Relaxed structures from a DFT study of Si on Cu's site at the 1/2⟨110⟩ edge dislocation in Cu (Fm-3m)

They can include metastable forms and reference structures, such as a clean host or a free molecule. Learned potentials proposed many of the starting structures, and made any amorphous part.

The defect in the perfect supercell (Cu287Si), relaxed in PBEsol with the first 48 atoms held:
288
Lattice="20.1574 0 0 10.0787 18.5157 0 0 0 8.7284" pbc="T T T"
Cu 5.039 6.172 0
Cu 7.559 6.172 0
Cu 10.079 6.172 0
Cu 12.598 6.172 0
Cu 8.819 2.057 0.727
Cu 16.378 8.229 0.727
Cu 18.898 8.229 0.727
Cu 21.417 8.229 0.727
Cu 18.898 14.401 0.727
Cu 7.559 4.115 1.455
Cu 10.079 4.115 1.455
Cu 17.638 10.287 1.455
Cu 20.157 10.287 1.455
Cu 8.819 0 2.182
Cu 6.299 6.172 2.182
Cu 8.819 6.172 2.182
Cu 11.339 6.172 2.182
Cu 18.898 12.344 2.182
Cu 15.118 8.229 2.91
Cu 17.638 8.229 2.91
Cu 20.157 8.229 2.91
Cu 22.677 8.229 2.91
Cu 8.819 4.115 3.637
Cu 18.898 10.287 3.637
Cu 5.039 6.172 4.364
Cu 7.559 6.172 4.364
Cu 10.079 6.172 4.364
Cu 12.598 6.172 4.364
Cu 8.819 2.057 5.092
Cu 16.378 8.229 5.092
Cu 18.898 8.229 5.092
Cu 21.417 8.229 5.092
Cu 18.898 14.401 5.092
Cu 7.559 4.115 5.819
Cu 10.079 4.115 5.819
Cu 17.638 10.287 5.819
Cu 20.157 10.287 5.819
Cu 8.819 0 6.546
Cu 6.299 6.172 6.546
Cu 8.819 6.172 6.546
Cu 11.339 6.172 6.546
Cu 18.898 12.344 6.546
Cu 15.118 8.229 7.274
Cu 17.638 8.229 7.274
Cu 20.157 8.229 7.274
Cu 22.677 8.229 7.274
Cu 8.819 4.115 8.001
Cu 18.898 10.287 8.001
Cu 2.52 0 0
Cu 5.039 0 0
Cu 7.559 0 0
Cu 10.078 0 0.001
Cu 12.596 0 0.001
Cu 15.116 0 0.002
Cu 15.117 6.172 0
Cu 17.637 6.172 -0.001
Cu 20.157 6.173 -0.001
Cu 22.677 6.172 0
Cu 7.559 12.342 0.002
Cu 10.079 12.344 0
Cu 20.157 12.343 0
Cu 22.676 12.343 0
Cu 25.194 12.34 -0.001
Cu 1.258 2.055 0.725
Cu 3.78 2.057 0.727
Cu 6.299 2.058 0.727
Cu 11.337 2.057 0.73
Cu 13.856 2.057 0.73
Cu 16.377 2.055 0.726
Cu 18.896 2.058 0.725
Cu 6.299 8.229 0.728
Cu 8.819 8.229 0.728
Cu 11.338 8.229 0.728
Cu 13.858 8.229 0.728
Cu 23.937 8.229 0.728
Cu 8.818 14.406 0.724
Cu 11.352 14.39 0.733
Cu 13.862 14.402 0.725
Cu 16.38 14.401 0.726
Cu 21.416 14.4 0.726
Cu 23.932 14.401 0.728
Cu 26.44 14.389 0.734
Cu 10.075 16.459 1.448
Cu 27.717 16.459 1.449
Cu 2.519 4.114 1.454
Cu 5.039 4.115 1.455
Cu 12.598 4.114 1.455
Cu 15.118 4.113 1.455
Cu 17.637 4.115 1.453
Cu 20.157 4.115 1.454
Cu 7.559 10.286 1.456
Cu 10.078 10.287 1.455
Cu 12.598 10.287 1.455
Cu 15.119 10.286 1.454
Cu 22.676 10.286 1.455
Cu 25.196 10.286 1.454
Cu 12.598 16.459 1.454
Cu 15.118 16.459 1.454
Cu 17.638 16.459 1.454
Cu 20.157 16.458 1.454
Cu 22.676 16.458 1.455
Cu 25.195 16.459 1.456
Cu 1.26 -0.001 2.18
Cu 3.783 0.001 2.182
Cu 6.3 0.001 2.182
Cu 11.336 0 2.184
Cu 13.853 0.001 2.184
Cu 16.375 0 2.182
Cu 18.897 0.011 2.193
Cu 3.779 6.172 2.182
Cu 13.858 6.172 2.182
Cu 16.378 6.172 2.181
Cu 18.897 6.173 2.181
Cu 21.416 6.172 2.182
Cu 8.819 12.346 2.183
Cu 11.339 12.342 2.184
Cu 13.859 12.344 2.18
Cu 16.379 12.344 2.181
Cu 21.417 12.343 2.181
Cu 23.936 12.344 2.182
Cu 26.456 12.34 2.184
Cu 2.521 2.056 2.908
Cu 5.04 2.058 2.91
Cu 7.559 2.058 2.909
Cu 10.077 2.058 2.911
Cu 12.596 2.058 2.912
Cu 15.116 2.057 2.91
Cu 17.635 2.059 2.908
Cu 20.158 2.059 2.909
Cu 5.039 8.229 2.909
Cu 7.559 8.229 2.91
Cu 10.078 8.229 2.91
Cu 12.598 8.229 2.91
Cu 10.08 14.402 2.908
Cu 12.602 14.402 2.911
Cu 15.121 14.401 2.907
Cu 17.639 14.401 2.909
Cu 20.157 14.401 2.909
Cu 22.675 14.4 2.908
Cu 25.193 14.401 2.913
Cu 27.714 14.402 2.908
Cu 3.78 4.114 3.637
Cu 6.3 4.115 3.637
Cu 11.338 4.115 3.638
Cu 13.858 4.115 3.637
Cu 16.377 4.116 3.636
Cu 18.897 4.114 3.635
Cu 21.418 4.116 3.636
Cu 6.299 10.285 3.637
Cu 8.819 10.287 3.638
Cu 11.339 10.285 3.638
Cu 13.859 10.287 3.636
Cu 16.379 10.286 3.636
Cu 21.416 10.286 3.637
Cu 23.936 10.287 3.637
Cu 11.337 16.458 3.636
Cu 13.86 16.459 3.636
Cu 16.379 16.459 3.636
Cu 18.898 16.458 3.637
Cu 21.416 16.458 3.638
Cu 23.935 16.458 3.637
Cu 26.458 16.458 3.636
Cu 28.976 16.458 3.636
Cu 0.002 -0.001 4.365
Cu 2.523 0 4.359
Cu 5.041 0.001 4.365
Cu 7.559 0 4.364
Cu 10.077 0 4.365
Cu 12.596 0 4.366
Cu 15.114 -0.001 4.362
Cu 17.636 -0.001 4.365
Cu 15.118 6.172 4.364
Cu 17.638 6.172 4.364
Cu 20.157 6.172 4.363
Cu 22.677 6.172 4.364
Cu 7.558 12.342 4.364
Cu 10.081 12.342 4.365
Cu 12.601 12.344 4.363
Cu 15.121 12.343 4.362
Cu 17.639 12.344 4.363
Cu 20.158 12.344 4.364
Cu 22.676 12.343 4.364
Cu 25.196 12.345 4.365
Cu 1.261 2.061 5.089
Cu 3.781 2.057 5.092
Cu 6.3 2.058 5.092
Cu 11.338 2.058 5.093
Cu 13.858 2.057 5.094
Cu 16.378 2.059 5.09
Cu 18.897 2.055 5.09
Cu 6.3 8.229 5.092
Cu 8.82 8.229 5.092
Cu 11.339 8.229 5.092
Cu 13.858 8.23 5.092
Cu 23.937 8.229 5.092
Cu 8.819 14.39 5.08
Cu 11.341 14.401 5.091
Cu 13.864 14.4 5.089
Cu 16.381 14.401 5.089
Cu 21.417 14.4 5.092
Cu 23.934 14.4 5.091
Cu 26.456 14.402 5.093
Cu 2.52 4.115 5.819
Cu 5.04 4.115 5.819
Cu 12.598 4.115 5.82
Cu 15.119 4.114 5.819
Cu 17.639 4.114 5.818
Cu 20.157 4.115 5.818
Cu 7.56 10.286 5.82
Cu 10.079 10.286 5.82
Cu 12.599 10.288 5.819
Cu 15.119 10.287 5.818
Cu 22.677 10.286 5.819
Cu 25.197 10.287 5.82
Cu 10.077 16.458 5.824
Cu 12.6 16.458 5.817
Cu 15.119 16.459 5.818
Cu 17.638 16.459 5.819
Cu 20.157 16.458 5.819
Cu 22.676 16.457 5.819
Cu 25.197 16.457 5.818
Cu 27.72 16.457 5.824
Cu 1.276 0.011 6.538
Cu 3.784 0 6.545
Cu 6.301 0.001 6.547
Cu 11.336 0 6.547
Cu 13.854 -0.001 6.548
Cu 16.363 0.011 6.54
Cu 3.779 6.172 6.546
Cu 13.859 6.172 6.546
Cu 16.378 6.172 6.546
Cu 18.898 6.172 6.545
Cu 21.417 6.172 6.546
Cu 8.82 12.343 6.548
Cu 11.339 12.346 6.547
Cu 13.86 12.344 6.544
Cu 16.38 12.344 6.544
Cu 21.417 12.343 6.547
Cu 23.937 12.344 6.546
Cu 26.459 12.346 6.548
Cu 28.976 18.511 6.549
Cu 2.522 2.061 7.274
Cu 5.041 2.058 7.273
Cu 7.56 2.058 7.274
Cu 10.079 2.057 7.274
Cu 12.597 2.057 7.276
Cu 15.115 2.059 7.276
Cu 17.637 2.057 7.273
Cu 20.157 2.058 7.271
Cu 5.039 8.229 7.274
Cu 7.559 8.228 7.274
Cu 10.079 8.229 7.274
Cu 12.599 8.229 7.274
Cu 10.077 14.406 7.276
Cu 12.601 14.401 7.271
Cu 15.12 14.402 7.272
Cu 17.639 14.401 7.273
Cu 20.158 14.401 7.273
Cu 22.677 14.401 7.273
Cu 25.196 14.401 7.273
Cu 27.72 14.406 7.277
Cu 3.781 4.115 8.001
Cu 6.3 4.115 8.001
Cu 11.338 4.114 8.002
Cu 13.857 4.115 8.002
Cu 16.378 4.115 8
Cu 18.898 4.117 8
Cu 21.417 4.115 8
Cu 6.299 10.285 8.002
Cu 8.819 10.284 8.002
Cu 11.338 10.286 8.002
Cu 13.859 10.286 8
Cu 16.379 10.287 8
Cu 21.416 10.286 8.001
Cu 23.935 10.286 8.001
Cu 11.333 16.459 8
Cu 13.855 16.459 8
Cu 16.377 16.459 8.001
Cu 18.898 16.458 8.001
Cu 21.418 16.458 8
Cu 23.94 16.458 8.001
Cu 26.462 16.458 8.001
Si 28.976 16.458 8.001
Cu 12.601 12.342 8.726
Cu 15.119 12.344 8.726
Cu 17.638 12.344 8.728
Cu 10.075 18.511 8.724
Cu 27.717 18.51 8.725
